Relaxed structures from a DFT study of a free-standing (100) film of 6 cation layers cut from θ (C2/m) Al2O3; indexed on a 11.8 × 2.9 × 5.6 Å cell, 2×1 cell, with 2 × (O replaced by 2 F) on each face per 33 Å² cell

They can include metastable forms, forms that only their symmetry keeps from distorting, and reference structures, such as a clean host or a free molecule. Many lattices were held, and may come from another functional. Learned potentials proposed many of the starting structures, and made any amorphous part.

A film (24 Al, 8 F and 32 O atoms), relaxed in r2SCAN+rVV10:
64
Lattice="5.8074 0 0 0 5.6099 0 0 0 32.5" pbc="T T F"
F 5.794 2.466 7.012
F 5.796 0.041 8.186
Al 5.795 3.003 8.577
F 1.726 1.468 8.653
F 4.061 1.469 8.655
O 1.537 3.887 8.713
O 4.247 3.888 8.714
Al 2.892 2.822 8.979
Al 1.359 5.49 9.419
Al 4.427 5.49 9.419
O 2.893 5.527 10.398
O 5.796 2.612 10.503
O 5.797 5.537 10.551
O 2.893 2.61 10.722
Al 1.398 2.665 11.605
Al 4.387 2.665 11.605
Al 2.893 5.398 12.287
O 1.433 4.221 12.39
O 4.353 4.222 12.39
Al 5.797 5.402 12.37
O 1.428 1.139 12.524
O 4.359 1.139 12.524
O 2.894 5.568 14.255
O 5.797 5.565 14.286
Al 1.448 1.304 14.448
Al 4.339 1.303 14.448
O 2.894 2.487 14.401
O 5.797 2.485 14.404
Al 2.894 4.045 15.201
Al 5.797 4.037 15.221
O 1.447 4.09 16.194
O 4.341 4.09 16.194
O 1.447 1.182 16.308
O 4.341 1.182 16.308
Al 2.894 1.227 17.3
Al 5.798 1.234 17.28
O 2.895 2.785 18.1
O 5.798 2.786 18.097
Al 1.449 3.969 18.053
Al 4.34 3.969 18.053
O 2.895 5.314 18.246
O 5.799 5.316 18.216
O 1.43 4.132 19.977
O 4.361 4.133 19.977
O 1.436 1.05 20.111
O 4.356 1.05 20.111
Al 5.8 5.48 20.132
Al 2.896 5.483 20.214
Al 1.401 2.607 20.896
Al 4.39 2.607 20.896
O 2.896 2.661 21.778
O 5.801 5.345 21.95
O 5.799 2.659 21.998
O 2.897 5.354 22.103
Al 1.364 5.391 23.083
Al 4.432 5.39 23.082
Al 2.896 2.449 23.521
O 1.54 1.385 23.786
O 4.251 1.382 23.788
F 4.068 3.8 23.844
Al 5.799 2.268 23.923
F 1.734 3.804 23.851
F 5.801 5.23 24.315
F 5.802 2.805 25.488

A film (24 Al, 8 F and 32 O atoms), relaxed in r2SCAN+rVV10:
64
Lattice="5.8074 0 0 0 5.6099 0 0 0 32.5" pbc="T T F"
F 0.016 2.503 7.019
F 0.018 0.082 8.19
Al 0.017 3.042 8.584
F 1.755 1.509 8.66
F 4.09 1.51 8.662
O 1.566 3.927 8.717
O 4.276 3.927 8.717
Al 2.921 2.863 8.984
Al 1.388 5.53 9.422
Al 4.456 5.53 9.423
O 2.921 5.566 10.402
O 0.018 2.652 10.508
O 0.018 5.575 10.555
O 2.921 2.651 10.727
Al 1.427 2.705 11.61
Al 4.416 2.704 11.609
Al 2.922 5.438 12.29
O 1.461 4.261 12.395
O 4.382 4.261 12.394
Al 0.019 5.442 12.373
O 1.456 1.178 12.527
O 4.387 1.178 12.527
O 0.018 5.606 14.288
O 2.922 5.607 14.258
O 0.018 2.524 14.405
O 2.922 2.525 14.402
Al 1.476 1.342 14.451
Al 4.367 1.342 14.451
Al 0.018 4.077 15.22
Al 2.921 4.084 15.2
O 1.475 4.129 16.192
O 4.368 4.129 16.192
O 1.475 1.223 16.31
O 4.368 1.223 16.31
Al 0.018 1.276 17.282
Al 2.922 1.269 17.303
O 0.018 2.829 18.098
O 2.922 2.828 18.101
Al 1.476 4.01 18.051
Al 4.367 4.01 18.05
O 0.018 5.352 18.209
O 2.922 5.35 18.241
O 1.455 4.18 19.984
O 4.388 4.18 19.984
O 1.462 1.1 20.075
O 4.382 1.1 20.075
Al 0.018 5.53 20.119
Al 2.922 5.538 20.202
Al 1.426 2.644 20.884
Al 4.417 2.644 20.885
O 2.921 2.677 21.768
O 0.019 5.437 21.939
O 0.018 2.628 21.99
O 2.922 5.478 22.094
Al 1.388 5.462 23.074
Al 4.457 5.462 23.073
Al 2.922 2.824 23.518
F 1.757 1.458 23.8
F 4.091 1.459 23.798
O 1.566 3.877 23.819
O 4.279 3.877 23.82
Al 0.018 2.986 23.927
F 0.019 0.049 24.296
F 0.021 2.417 25.481

A film (24 Al, 8 F and 32 O atoms), relaxed in r2SCAN+rVV10:
64
Lattice="5.8074 0 0 0 5.6099 0 0 0 32.5" pbc="T T F"
F 5.803 2.916 7.012
F 5.805 5.285 8.199
Al 5.806 2.348 8.566
O 1.546 1.456 8.675
O 4.258 1.458 8.677
F 1.731 3.874 8.696
F 4.065 3.877 8.692
Al 2.901 2.511 8.976
Al 1.366 5.481 9.422
Al 4.436 5.481 9.421
O 2.901 5.464 10.401
O 5.805 2.704 10.505
O 5.805 5.505 10.557
O 2.902 2.655 10.727
Al 1.406 2.687 11.611
Al 4.397 2.687 11.611
Al 2.902 5.402 12.295
O 1.442 4.231 12.421
O 4.361 4.231 12.421
Al 5.805 5.41 12.377
O 1.435 1.151 12.513
O 4.368 1.151 12.514
O 2.902 5.589 14.258
O 5.806 5.587 14.289
Al 1.457 1.32 14.448
Al 4.348 1.32 14.448
O 2.902 2.501 14.398
O 5.806 2.501 14.401
Al 2.902 4.061 15.197
Al 5.806 4.054 15.217
O 1.455 4.106 16.19
O 4.349 4.106 16.19
O 1.456 1.202 16.31
O 4.349 1.202 16.31
Al 2.902 1.247 17.303
Al 5.806 1.254 17.282
O 2.903 2.806 18.101
O 5.806 2.807 18.098
Al 1.457 3.988 18.051
Al 4.348 3.988 18.051
O 2.903 5.329 18.241
O 5.806 5.331 18.21
O 1.436 4.157 19.986
O 4.369 4.157 19.986
O 1.443 1.078 20.079
O 4.362 1.078 20.079
Al 5.806 5.508 20.122
Al 2.903 5.516 20.205
Al 1.408 2.622 20.889
Al 4.398 2.622 20.889
O 2.903 2.654 21.773
O 5.806 5.414 21.943
O 5.806 2.605 21.995
O 2.903 5.455 22.098
Al 1.368 5.44 23.078
Al 4.437 5.439 23.078
Al 2.903 2.8 23.523
F 1.734 1.436 23.804
F 4.068 1.435 23.807
O 1.547 3.854 23.824
O 4.26 3.853 23.824
Al 0 2.962 23.934
F 5.806 0.026 24.3
F 0.001 2.395 25.488

A film (24 Al, 8 F and 32 O atoms), relaxed in r2SCAN+rVV10:
64
Lattice="5.8074 0 0 0 5.6099 0 0 0 32.5" pbc="T T F"
F 0.007 2.385 6.992
F 2.911 2.351 7.016
Al 0.008 2.864 8.561
Al 2.912 2.878 8.568
O 1.459 3.949 8.695
O 4.365 3.95 8.695
F 1.442 1.303 8.758
F 4.38 1.303 8.758
Al 1.457 5.408 9.595
Al 4.366 5.409 9.595
O 0.009 2.612 10.512
O 2.912 2.609 10.508
O 0.008 5.504 10.536
O 2.911 5.509 10.529
Al 1.461 2.641 11.505
Al 4.364 2.641 11.505
O 1.462 4.184 12.368
O 4.362 4.184 12.368
Al 0.008 5.367 12.377
Al 2.912 5.369 12.375
O 1.462 1.137 12.511
O 4.364 1.137 12.511
O 0.009 5.557 14.271
O 2.913 5.558 14.272
Al 1.461 1.321 14.434
Al 4.364 1.321 14.434
O 0.009 2.488 14.419
O 2.913 2.488 14.419
Al 0.01 4.04 15.231
Al 2.913 4.04 15.23
O 1.462 4.097 16.21
O 4.365 4.097 16.21
O 1.462 1.178 16.299
O 4.366 1.178 16.299
Al 0.01 1.235 17.278
Al 2.914 1.235 17.277
O 0.01 2.787 18.089
O 2.914 2.787 18.089
Al 1.462 3.954 18.074
Al 4.366 3.954 18.074
O 0.011 5.327 18.237
O 2.915 5.327 18.237
O 1.463 4.139 19.998
O 4.367 4.139 19.998
O 1.463 1.092 20.141
O 4.367 1.092 20.14
Al 0.012 5.518 20.134
Al 2.915 5.519 20.133
Al 1.464 2.635 21.004
Al 4.368 2.635 21.004
O 0.012 2.666 21.999
O 2.916 2.666 21.998
O 0.012 5.379 21.978
O 2.916 5.38 21.976
Al 1.465 5.479 22.914
Al 4.367 5.479 22.914
O 1.465 1.328 23.814
O 4.368 1.328 23.814
F 1.466 3.974 23.751
F 4.363 3.974 23.751
Al 0.013 2.405 23.944
Al 2.916 2.408 23.945
F 0.011 2.911 25.503
F 2.914 2.906 25.508

A film (24 Al, 8 F and 32 O atoms), relaxed in r2SCAN+rVV10:
64
Lattice="5.8074 0 0 0 5.6099 0 0 0 32.5" pbc="T T F"
F 5.802 2.997 6.989
F 2.899 3.053 7.03
Al 2.9 2.432 8.548
Al 5.803 2.459 8.54
O 1.445 1.366 8.634
O 4.355 1.366 8.634
F 1.417 4.011 8.798
F 4.381 4.011 8.798
Al 1.444 5.541 9.577
Al 4.356 5.541 9.577
O 2.899 2.657 10.494
O 5.803 2.652 10.502
O 2.9 5.499 10.513
O 5.803 5.508 10.524
Al 1.448 2.679 11.495
Al 4.351 2.679 11.495
O 1.449 4.211 12.373
O 4.35 4.211 12.373
Al 2.9 5.392 12.363
Al 5.803 5.391 12.366
O 1.451 1.165 12.489
O 4.349 1.165 12.489
O 2.9 5.591 14.258
O 5.804 5.591 14.257
Al 1.449 1.351 14.419
Al 4.351 1.351 14.419
O 2.9 2.518 14.403
O 5.804 2.517 14.401
Al 2.9 4.07 15.213
Al 5.804 4.07 15.212
O 1.448 4.125 16.192
O 4.352 4.125 16.192
O 1.448 1.207 16.283
O 4.352 1.207 16.283
Al 2.9 1.261 17.261
Al 5.804 1.262 17.261
O 2.901 2.813 18.071
O 5.804 2.814 18.073
Al 1.449 3.98 18.056
Al 4.352 3.98 18.056
O 2.9 5.353 18.22
O 5.804 5.354 18.221
O 1.451 4.163 19.981
O 4.351 4.163 19.981
O 1.452 1.115 20.124
O 4.349 1.115 20.124
Al 2.901 5.539 20.118
Al 5.804 5.544 20.115
Al 1.449 2.659 20.987
Al 4.353 2.659 20.987
O 2.901 2.692 21.987
O 5.805 2.686 21.978
O 2.9 5.397 21.967
O 5.804 5.405 21.953
Al 1.444 5.499 22.897
Al 4.357 5.499 22.897
F 1.412 3.996 23.737
F 4.386 3.996 23.737
O 1.446 1.348 23.797
O 4.357 1.348 23.797
Al 2.902 2.411 23.922
Al 5.806 2.442 23.934
F 5.803 2.895 25.511
F 2.899 2.962 25.466

A film (24 Al, 8 F and 32 O atoms), relaxed in r2SCAN+rVV10:
64
Lattice="5.8074 0 0 0 5.6099 0 0 0 32.5" pbc="T T F"
F 0.001 3.026 7.029
F 2.904 2.998 7.006
O 1.456 1.36 8.648
O 4.355 1.36 8.648
Al 0.002 2.431 8.559
Al 2.906 2.447 8.552
F 1.469 4.005 8.806
F 4.34 4.005 8.806
Al 1.456 5.534 9.589
Al 4.355 5.534 9.589
O 2.905 2.649 10.512
O 0.002 2.651 10.508
O 0.002 5.494 10.527
O 2.905 5.499 10.534
Al 1.454 2.674 11.507
Al 4.357 2.674 11.507
O 1.453 4.205 12.386
O 4.358 4.205 12.386
Al 0.002 5.386 12.375
Al 2.906 5.386 12.377
O 1.452 1.158 12.501
O 4.359 1.158 12.501
O 0.002 5.584 14.269
O 2.906 5.584 14.269
Al 1.453 1.344 14.431
Al 4.358 1.344 14.431
O 0.002 2.51 14.413
O 2.906 2.509 14.413
Al 0.002 4.063 15.223
Al 2.906 4.062 15.223
O 1.454 4.117 16.201
O 4.357 4.117 16.201
O 1.454 1.201 16.295
O 4.358 1.201 16.295
Al 0.002 1.256 17.273
Al 2.906 1.255 17.273
O 0.002 2.808 18.083
O 2.906 2.807 18.082
Al 1.454 3.974 18.065
Al 4.357 3.974 18.065
O 0.002 5.343 18.226
O 2.906 5.343 18.226
O 1.456 4.158 19.994
O 4.355 4.158 19.994
O 1.455 1.111 20.109
O 4.356 1.111 20.109
Al 0.002 5.541 20.118
Al 2.906 5.54 20.12
Al 1.454 2.643 20.987
Al 4.357 2.643 20.987
O 0.002 2.669 21.981
O 2.905 2.665 21.988
O 0.002 5.424 21.959
O 2.906 5.432 21.969
Al 1.45 5.39 22.906
Al 4.361 5.391 22.905
F 1.424 1.31 23.686
F 4.384 1.311 23.685
O 1.452 3.955 23.847
O 4.361 3.955 23.847
Al 0.003 2.864 23.943
Al 2.907 2.888 23.934
F 0.001 2.326 25.494
F 2.905 2.272 25.453
